Relaxed structures from a DFT study of the aqueous cleavage of the Si-Si bond of Si(BH3⁻)(SiH3)(OH)-SiH3 (a cluster model of silicon with boron) by HF; 3 further explicit waters

They can include metastable forms and fragments. Learned potentials proposed many of the starting structures.

The reactants' complex (1 B, 1 F, 17 H, 4 O and 3 Si atoms, charge -1, singlet), relaxed in B3LYP-D4 in a continuum of water:
26
pbc="F F F"
B 0.504 -0.212 3.142
Si 0.095 -0.72 1.254
O -1.233 0.201 0.627
Si 1.876 -0.41 -0.272
Si -0.536 -2.964 0.879
F -1.287 2.574 0.842
O -1.954 -0.363 -1.858
O -0.281 1.328 -3.173
O 0.375 3.179 -1.251
H -0.505 -0.395 3.831
H 1.429 -0.936 3.527
H 0.847 0.975 3.174
H -1.535 -0.025 -0.303
H 3.041 -1.26 0.116
H 1.55 -0.758 -1.687
H 2.368 1 -0.29
H -0.964 -3.231 -0.526
H -1.667 -3.395 1.754
H 0.603 -3.884 1.164
H 0.537 0.847 -3.374
H -1.688 -1.273 -2.062
H -1.34 0.213 -2.386
H -0.02 1.993 -2.487
H -1.274 1.531 0.768
H -0.207 3.016 -0.477
H 1.267 2.97 -0.933

The products' complex (1 B, 1 F, 17 H, 4 O and 3 Si atoms, charge -1, singlet), relaxed in B3LYP-D4 in a continuum of water:
26
pbc="F F F"
B -1.546 2.36 -0.333
Si -1.506 0.471 -0.916
O -0.254 0.155 -1.995
Si -1.419 -1.294 0.682
Si 0.345 1.715 3.033
F -2.872 0.037 -1.779
O 2.255 0.426 -0.849
O 2.371 -2.316 -0.712
O 0.324 -2.445 -2.526
H -0.486 2.599 0.253
H -2.502 2.526 0.431
H -1.658 3.075 -1.336
H 1.291 1.25 1.991
H -2.477 -1.161 1.726
H -1.606 -2.639 0.059
H -0.113 -1.336 1.401
H -0.999 1.142 2.798
H 0.275 3.196 3.025
H 0.839 1.264 4.361
H 2.124 0.83 0.023
H 1.361 0.439 -1.268
H -0.363 -3.042 -2.191
H 2.424 -1.327 -0.706
H 3.23 -2.614 -1.047
H 1.067 -2.515 -1.875
H -0.104 -0.793 -2.249

An intermediate (1 B, 1 F, 17 H, 4 O and 3 Si atoms, charge -1, singlet), relaxed in B3LYP-D4 in a continuum of water:
26
pbc="F F F"
B -1.092 -2.596 -0.658
Si -1.348 -0.696 -1.158
O -1.228 0.369 0.145
Si 0.029 0.192 -2.881
Si 0.088 3.272 -0.395
F -2.883 -0.394 -1.745
O 2.104 1.314 2.024
O 0.444 -2.656 2.204
O -0.026 -0.128 2.315
H -1.758 -2.856 0.348
H -1.426 -3.313 -1.604
H 0.116 -2.75 -0.439
H -0.918 1.33 -0.06
H -0.509 1.408 -3.552
H 1.397 0.521 -2.386
H 0.209 -0.832 -3.955
H 1.476 3.291 0.267
H 0.553 3.766 -1.758
H -0.373 4.616 0.16
H 0.064 -2.846 1.317
H 1.869 2.001 1.365
H 2.843 0.828 1.624
H -0.106 -3.156 2.829
H 0.19 -1.13 2.329
H 0.844 0.397 2.223
H -0.557 0.047 1.439

An intermediate (1 B, 1 F, 17 H, 4 O and 3 Si atoms, charge -1, singlet), relaxed in B3LYP-D4 in a continuum of water:
26
pbc="F F F"
B -0.202 -0.054 1.717
Si 0.587 -0.708 -0.025
O -0.004 -0.045 -1.556
Si 2.432 -2.164 -0.201
Si -0.936 -2.703 -0.19
F 1.887 0.707 -0.22
O -2.436 2.008 0.657
O 1.328 3.213 -0.414
O -0.87 2.314 -1.373
H 0.095 1.125 1.946
H 0.225 -0.776 2.627
H -1.439 -0.181 1.693
H -0.681 -0.593 -1.978
H 3.75 -1.686 0.325
H 2.181 -3.47 0.486
H 2.692 -2.524 -1.631
H -0.711 -3.811 -1.193
H -2.394 -2.377 -0.412
H -0.958 -3.454 1.114
H -0.525 1.333 -1.509
H -1.975 1.263 1.112
H -3.311 1.659 0.421
H 1.23 3.601 0.47
H 1.626 2.27 -0.263
H -1.541 2.247 -0.604
H -0.051 2.807 -0.997
